Relaxed surfaces of ScAs3Zr2 (P4/nmm)

Miller indices refer to the conventional cell with roughly a = 3.9 Å, c = 16.4 Å. A slab's termination, or an adsorbate's site, needn't be the most stable one. Unless it was free, the lattice is the bulk crystal's, which may come from another functional.

A (001) slab (6 As, 2 Sc and 4 Zr atoms), relaxed in r2SCAN:
12
Lattice="3.8627 0 0 0 3.8627 0 0 0 28.652" pbc="T T F"
As 2.897 2.897 7.301
Zr 0.966 0.966 7.701
Zr 2.897 2.897 10.144
As 0.966 0.966 10.303
As 2.897 2.897 12.927
Sc 0.966 0.966 12.997
As 0.966 0.966 15.725
Sc 2.897 2.897 15.655
As 2.897 2.897 18.349
Zr 0.966 0.966 18.508
Zr 2.897 2.897 20.951
As 0.966 0.966 21.351

A (001) slab with H added as an adsorbate (24 As, 1 H, 8 Sc and 16 Zr atoms), relaxed in r2SCAN with the first 24 atoms held:
49
Lattice="7.7253 0 0 0 7.7253 0 0 0 28.652" pbc="T T F"
As 2.897 2.897 6.051
As 6.76 2.897 6.051
As 2.897 6.76 6.051
As 6.76 6.76 6.051
Zr 0.966 0.966 6.451
Zr 4.828 0.966 6.451
Zr 0.966 4.828 6.451
Zr 4.828 4.828 6.451
Zr 2.897 2.897 8.894
Zr 6.76 2.897 8.894
Zr 2.897 6.76 8.894
Zr 6.76 6.76 8.894
As 0.966 0.966 9.053
As 4.828 0.966 9.053
As 0.966 4.828 9.053
As 4.828 4.828 9.053
Sc 0.966 0.966 11.747
Sc 4.828 0.966 11.747
As 2.897 2.897 11.677
As 6.76 2.897 11.677
Sc 0.966 4.828 11.747
Sc 4.828 4.828 11.747
As 2.897 6.76 11.677
As 6.76 6.76 11.677
Sc 2.897 2.897 14.417
Sc 6.76 2.897 14.413
Sc 2.897 6.76 14.413
Sc 6.76 6.76 14.405
As 0.964 0.964 14.47
As 4.83 0.964 14.47
As 0.964 4.83 14.47
As 4.83 4.83 14.47
As 2.897 2.897 17.137
As 6.76 2.897 17.11
As 2.897 6.76 17.11
As 6.76 6.76 17.106
Zr 0.998 0.998 17.233
Zr 4.796 0.998 17.233
Zr 0.998 4.796 17.233
Zr 4.796 4.796 17.233
Zr 6.76 2.897 19.713
Zr 2.897 6.76 19.713
Zr 6.76 6.76 19.692
Zr 2.897 2.897 19.908
As 0.949 0.949 20.065
As 4.845 0.949 20.065
As 0.949 4.845 20.065
As 4.845 4.845 20.065
H 2.897 2.897 21.781

A (110) slab (24 As, 8 Sc and 16 Zr atoms), relaxed in r2SCAN:
48
Lattice="5.4626 0 0 0 16.3731 0 0 0 23.194" pbc="T T F"
As 0 1.378 7.376
As 2.731 4.104 7.368
As 0 6.821 7.353
As 2.731 9.552 7.353
As 0 12.269 7.368
As 2.731 14.995 7.376
Sc 2.731 1.359 7.634
Sc 0 15.014 7.634
Zr 0 4.087 7.718
Zr 2.731 6.833 7.736
Zr 0 9.54 7.736
Zr 2.731 12.286 7.718
Sc 0 1.341 10.209
Zr 2.731 4.096 10.249
Zr 0 6.819 10.248
Zr 2.731 9.554 10.248
Zr 0 12.277 10.249
Sc 2.731 15.032 10.209
As 2.731 1.363 10.26
As 0 4.066 10.27
As 2.731 6.825 10.281
As 0 9.548 10.281
As 2.731 12.307 10.27
As 0 15.01 10.26
As 0 1.363 12.934
Zr 0 4.096 12.945
As 2.731 4.066 12.924
As 0 6.825 12.913
Zr 2.731 6.819 12.946
As 2.731 9.548 12.913
Zr 0 9.554 12.946
As 0 12.307 12.924
Zr 2.731 12.277 12.945
As 2.731 15.01 12.934
Sc 2.731 1.341 12.985
Sc 0 15.032 12.985
Zr 2.731 4.087 15.476
Zr 0 6.833 15.458
Zr 2.731 9.54 15.458
Zr 0 12.286 15.476
Sc 0 1.359 15.56
Sc 2.731 15.014 15.56
As 2.731 1.378 15.818
As 0 4.104 15.826
As 2.731 6.821 15.841
As 0 9.552 15.841
As 2.731 12.269 15.826
As 0 14.995 15.818

A (110) slab with H added as an adsorbate (48 As, 1 H, 16 Sc and 32 Zr atoms), relaxed in r2SCAN with the first 48 atoms held:
97
Lattice="10.9253 0 0 0 16.3731 0 0 0 23.194" pbc="T T F"
As 0 1.378 6.126
As 5.463 1.378 6.126
As 2.731 4.104 6.118
As 8.194 4.104 6.118
As 0 6.821 6.103
As 5.463 6.821 6.103
As 2.731 9.552 6.103
As 8.194 9.552 6.103
As 0 12.269 6.118
As 5.463 12.269 6.118
As 2.731 14.995 6.126
As 8.194 14.995 6.126
Sc 2.731 1.359 6.384
Sc 8.194 1.359 6.384
Sc 0 15.014 6.384
Sc 5.463 15.014 6.384
Zr 0 4.087 6.468
Zr 5.463 4.087 6.468
Zr 2.731 6.833 6.486
Zr 8.194 6.833 6.486
Zr 0 9.54 6.486
Zr 5.463 9.54 6.486
Zr 2.731 12.286 6.468
Zr 8.194 12.286 6.468
Sc 0 1.341 8.959
Sc 5.463 1.341 8.959
As 2.731 1.363 9.01
As 8.194 1.363 9.01
As 0 4.066 9.02
Zr 2.731 4.096 8.999
As 5.463 4.066 9.02
Zr 8.194 4.096 8.999
Zr 0 6.819 8.998
As 2.731 6.825 9.031
Zr 5.463 6.819 8.998
As 8.194 6.825 9.031
As 0 9.548 9.031
As 5.463 9.548 9.031
Zr 2.731 9.554 8.998
Zr 8.194 9.554 8.998
Zr 0 12.277 8.999
As 2.731 12.307 9.02
Zr 5.463 12.277 8.999
As 8.194 12.307 9.02
As 0 15.01 9.01
Sc 2.731 15.032 8.959
As 5.463 15.01 9.01
Sc 8.194 15.032 8.959
Sc 2.73 1.338 11.737
Sc 8.196 1.338 11.737
As 0 1.361 11.682
As 5.463 1.363 11.685
Zr 0 4.094 11.695
As 2.731 4.064 11.673
Zr 5.463 4.095 11.699
As 8.194 4.064 11.673
As 0 6.829 11.66
Zr 2.73 6.814 11.701
As 5.463 6.825 11.666
Zr 8.195 6.814 11.701
As 2.731 9.549 11.669
As 8.194 9.549 11.669
Zr 0 9.576 11.697
Zr 5.463 9.556 11.698
As 0 12.307 11.71
Zr 2.69 12.282 11.705
As 5.463 12.304 11.671
Zr 8.235 12.282 11.705
Sc 0 15.013 11.749
As 2.731 15.009 11.692
Sc 5.463 15.031 11.738
As 8.194 15.009 11.692
Zr 2.733 4.094 14.228
Zr 8.192 4.094 14.228
Zr 0 6.819 14.201
Zr 5.463 6.831 14.21
Zr 2.73 9.533 14.216
Zr 8.195 9.533 14.216
Zr 5.463 12.279 14.224
Sc 0 1.361 14.307
Sc 5.463 1.357 14.311
Sc 2.729 15.02 14.323
Sc 8.197 15.02 14.323
Zr 0 12.291 14.458
As 2.733 1.382 14.566
As 8.192 1.382 14.566
As 0 4.098 14.572
As 5.463 4.1 14.57
As 2.73 6.819 14.599
As 8.195 6.819 14.599
As 0 9.527 14.574
As 5.463 9.549 14.594
As 2.754 12.27 14.563
As 8.171 12.27 14.563
As 0 15.029 14.571
As 5.463 14.992 14.566
H 0 12.192 16.329

A (110) slab with H added as an adsorbate (48 As, 1 H, 16 Sc and 32 Zr atoms), relaxed in r2SCAN with the first 48 atoms held:
97
Lattice="10.9253 0 0 0 16.3731 0 0 0 23.194" pbc="T T F"
As 0 1.378 6.126
As 5.463 1.378 6.126
As 2.731 4.104 6.118
As 8.194 4.104 6.118
As 0 6.821 6.103
As 5.463 6.821 6.103
As 2.731 9.552 6.103
As 8.194 9.552 6.103
As 0 12.269 6.118
As 5.463 12.269 6.118
As 2.731 14.995 6.126
As 8.194 14.995 6.126
Sc 2.731 1.359 6.384
Sc 8.194 1.359 6.384
Sc 0 15.014 6.384
Sc 5.463 15.014 6.384
Zr 0 4.087 6.468
Zr 5.463 4.087 6.468
Zr 2.731 6.833 6.486
Zr 8.194 6.833 6.486
Zr 0 9.54 6.486
Zr 5.463 9.54 6.486
Zr 2.731 12.286 6.468
Zr 8.194 12.286 6.468
Sc 0 1.341 8.959
Sc 5.463 1.341 8.959
As 2.731 1.363 9.01
As 8.194 1.363 9.01
As 0 4.066 9.02
Zr 2.731 4.096 8.999
As 5.463 4.066 9.02
Zr 8.194 4.096 8.999
Zr 0 6.819 8.998
As 2.731 6.825 9.031
Zr 5.463 6.819 8.998
As 8.194 6.825 9.031
As 0 9.548 9.031
As 5.463 9.548 9.031
Zr 2.731 9.554 8.998
Zr 8.194 9.554 8.998
Zr 0 12.277 8.999
As 2.731 12.307 9.02
Zr 5.463 12.277 8.999
As 8.194 12.307 9.02
As 0 15.01 9.01
Sc 2.731 15.032 8.959
As 5.463 15.01 9.01
Sc 8.194 15.032 8.959
As 0 1.362 11.731
As 5.463 1.366 11.676
Zr 0 4.058 11.71
As 2.731 4.068 11.678
Zr 5.463 4.091 11.696
As 8.195 4.068 11.678
As 0 6.813 11.662
Zr 2.729 6.821 11.698
As 5.463 6.824 11.664
Zr 8.196 6.821 11.698
Zr 0 9.554 11.691
As 2.731 9.551 11.663
Zr 5.463 9.557 11.698
As 8.194 9.551 11.663
As 0 12.31 11.672
Zr 2.73 12.282 11.7
As 5.463 12.309 11.674
Zr 8.195 12.282 11.7
As 2.731 15.01 11.691
Sc 5.463 15.037 11.736
As 8.195 15.01 11.691
Sc 2.715 1.341 11.752
Sc 8.21 1.341 11.752
Sc 0 15.049 11.75
Zr 2.731 4.087 14.238
Zr 8.195 4.087 14.238
Zr 0 6.839 14.206
Zr 5.463 6.841 14.208
Zr 2.73 9.541 14.207
Zr 8.195 9.541 14.207
Zr 0 12.28 14.226
Zr 5.463 12.284 14.229
Sc 5.463 1.362 14.305
Sc 2.732 15.021 14.323
Sc 8.193 15.021 14.323
Sc 0 1.352 14.588
As 2.767 1.387 14.559
As 8.158 1.387 14.559
As 0 4.133 14.562
As 5.463 4.111 14.558
As 2.732 6.824 14.592
As 8.194 6.824 14.592
As 0 9.552 14.602
As 5.463 9.555 14.599
As 2.733 12.271 14.563
As 8.193 12.271 14.563
As 0 14.955 14.572
As 5.463 14.992 14.564
H 0 1.467 16.416
